Relaxed surfaces of Ta2NbCo9 (R-3m)

Miller indices refer to the conventional cell with roughly a = 5.1 Å, c = 18.7 Å. A slab's termination, or an adsorbate's site, needn't be the most stable one. Unless it was free, the lattice is the bulk crystal's, which may come from another functional.

A (0001) slab (18 Co, 2 Nb and 4 Ta atoms, net moment 13.3 μB), relaxed in r2SCAN with the first 8 atoms held:
24
Lattice="5.1314 0 0 -2.5657 4.4439 0 0 0 25.3147" pbc="T T F"
Ta 0 0 11.53
Co 2.566 0.077 11.626
Co 1.35 2.183 11.626
Co 3.781 2.183 11.626
Co 1.283 0.741 13.689
Co 3.849 0.741 13.689
Nb 0 2.963 13.689
Co 2.566 2.963 13.689
Nb 0 0 7.496
Co 2.566 0.016 7.467
Co 1.297 2.214 7.467
Co 3.835 2.214 7.467
Co 1.332 0.769 9.471
Co 3.799 0.769 9.471
Co 2.566 2.906 9.471
Ta 0 2.963 9.637
Co 0 1.416 15.796
Ta 2.566 1.481 15.78
Co -1.339 3.736 15.796
Co 1.339 3.736 15.796
Ta 0 2.963 17.71
Co 1.262 0.729 17.85
Co 3.87 0.729 17.85
Co 2.566 2.987 17.85

A (01-12) slab (27 Co, 3 Nb and 6 Ta atoms, net moment 21.3 μB), relaxed in r2SCAN with the first 12 atoms held:
36
Lattice="5.1314 0 0 0 6.9063 0 0 0 25.4021" pbc="T T F"
Co 1.35 0.896 11.464
Co 3.781 0.896 11.464
Nb 0 3.094 11.645
Co 2.566 3.094 11.645
Co 1.35 5.291 11.826
Co 3.781 5.291 11.826
Ta 0 6.78 13.395
Co 2.566 6.899 13.366
Co 1.283 2.14 13.652
Co 3.849 2.14 13.652
Co 0 4.288 13.938
Ta 2.566 4.408 13.909
Co 1.2 2.76 7.462
Co 3.932 2.76 7.462
Co 1.205 0.374 7.741
Co 3.926 0.374 7.741
Co 0 4.928 7.662
Nb 2.566 5.115 7.734
Ta 2.566 1.795 9.438
Co 0 1.938 9.379
Co 1.299 4.066 9.613
Co 3.832 4.066 9.613
Ta 0 6.339 9.849
Co 2.566 6.184 9.933
Co 1.238 5.892 15.485
Co 3.893 5.892 15.485
Nb 2.566 1.181 15.61
Co 0 1.213 15.714
Co 1.22 3.394 15.871
Co 3.911 3.394 15.871
Co 0 5.028 17.331
Ta 2.566 4.796 17.419
Co 1.204 0.208 17.715
Co 3.928 0.208 17.715
Co 2.566 2.23 17.819
Ta 0 2.564 17.844

A (02-21) slab (45 Co, 5 Nb and 10 Ta atoms, net moment 36.1 μB), relaxed in r2SCAN:
60
Lattice="5.1314 0 0 -2.5657 12.5648 0 0 0 24.7875" pbc="T T F"
Co -1.358 8.623 7.522
Co 1.358 8.623 7.522
Co 2.566 2.394 7.647
Ta 0 2.525 7.659
Co 1.322 0.307 7.977
Co 3.81 0.307 7.977
Nb 0 6.463 8.041
Co 2.566 6.467 8.059
Co 2.566 10.734 8.331
Co 1.39 4.389 8.482
Co 3.741 4.389 8.482
Ta 0 10.63 8.493
Co 1.319 2.12 9.683
Co 3.813 2.12 9.683
Co 0 8.404 9.735
Ta 2.566 8.515 9.719
Co -1.266 6.299 10.18
Co 1.266 6.299 10.18
Nb 2.566 12.526 10.208
Co 0 12.559 10.183
Co 2.566 4.163 10.605
Ta 0 4.083 10.654
Co -1.208 10.414 10.699
Co 1.208 10.414 10.699
Ta 2.566 1.961 11.949
Co -1.21 8.166 11.862
Co 1.21 8.166 11.862
Co 0 1.868 11.981
Co 0 6.02 12.394
Nb 2.566 6.02 12.394
Co -1.283 12.303 12.394
Co 1.283 12.303 12.394
Ta 2.566 10.08 12.838
Co 0 10.173 12.806
Co 1.21 3.875 12.925
Co 3.922 3.875 12.925
Co 1.208 1.627 14.089
Co 3.923 1.627 14.089
Ta 0 7.958 14.133
Co 2.566 7.878 14.182
Co 1.266 5.742 14.607
Co 3.866 5.742 14.607
Co 2.566 12.047 14.605
Nb 0 12.079 14.579
Ta 2.566 3.525 15.068
Co 0 3.637 15.052
Co -1.319 9.921 15.105
Co 1.319 9.921 15.105
Ta 0 1.411 16.295
Co -1.39 7.651 16.306
Co 1.39 7.651 16.306
Co 2.566 1.307 16.457
Nb 0 5.578 16.747
Co 2.566 5.574 16.729
Co -1.322 11.734 16.811
Co 1.322 11.734 16.811
Ta 0 9.516 17.129
Co 2.566 9.647 17.141
Co 1.358 3.418 17.265
Co 3.774 3.418 17.265

A (10-11) slab (27 Co, 3 Nb and 6 Ta atoms, net moment 21.7 μB), relaxed in r2SCAN with the first 12 atoms held:
36
Lattice="5.1314 0 0 -2.5657 6.412 0 0 0 26.9441" pbc="T T F"
Co 1.283 0.513 11.774
Co 3.849 0.513 11.774
Co 1.216 2.853 12.701
Co 3.916 2.853 12.701
Co 0 5.072 12.895
Ta 2.566 4.997 12.993
Co 0 1.027 13.936
Nb 2.566 1.027 13.936
Ta 0 3.469 14.878
Co 2.566 3.393 14.976
Co -1.35 5.612 15.17
Co 1.35 5.612 15.17
Co -1.243 5.96 7.531
Co 1.243 5.96 7.531
Co 1.352 1.786 8.296
Co 3.779 1.786 8.296
Co 2.566 4.051 8.521
Ta 0 3.91 8.733
Co 0 6.345 9.64
Nb 2.566 6.406 9.674
Ta 2.566 2.395 10.51
Co 0 2.367 10.687
Co -1.222 4.555 10.844
Co 1.222 4.555 10.844
Co 1.286 1.546 16.108
Co 3.845 1.546 16.108
Co -1.344 3.9 17.033
Co 1.344 3.9 17.033
Co 2.566 6.098 17.195
Ta 0 6.063 17.355
Nb 0 2.039 18.149
Co 2.566 2.111 18.302
Ta 2.566 4.574 19.053
Co 0 4.422 19.259
Co 1.324 0.255 19.526
Co 3.807 0.255 19.526
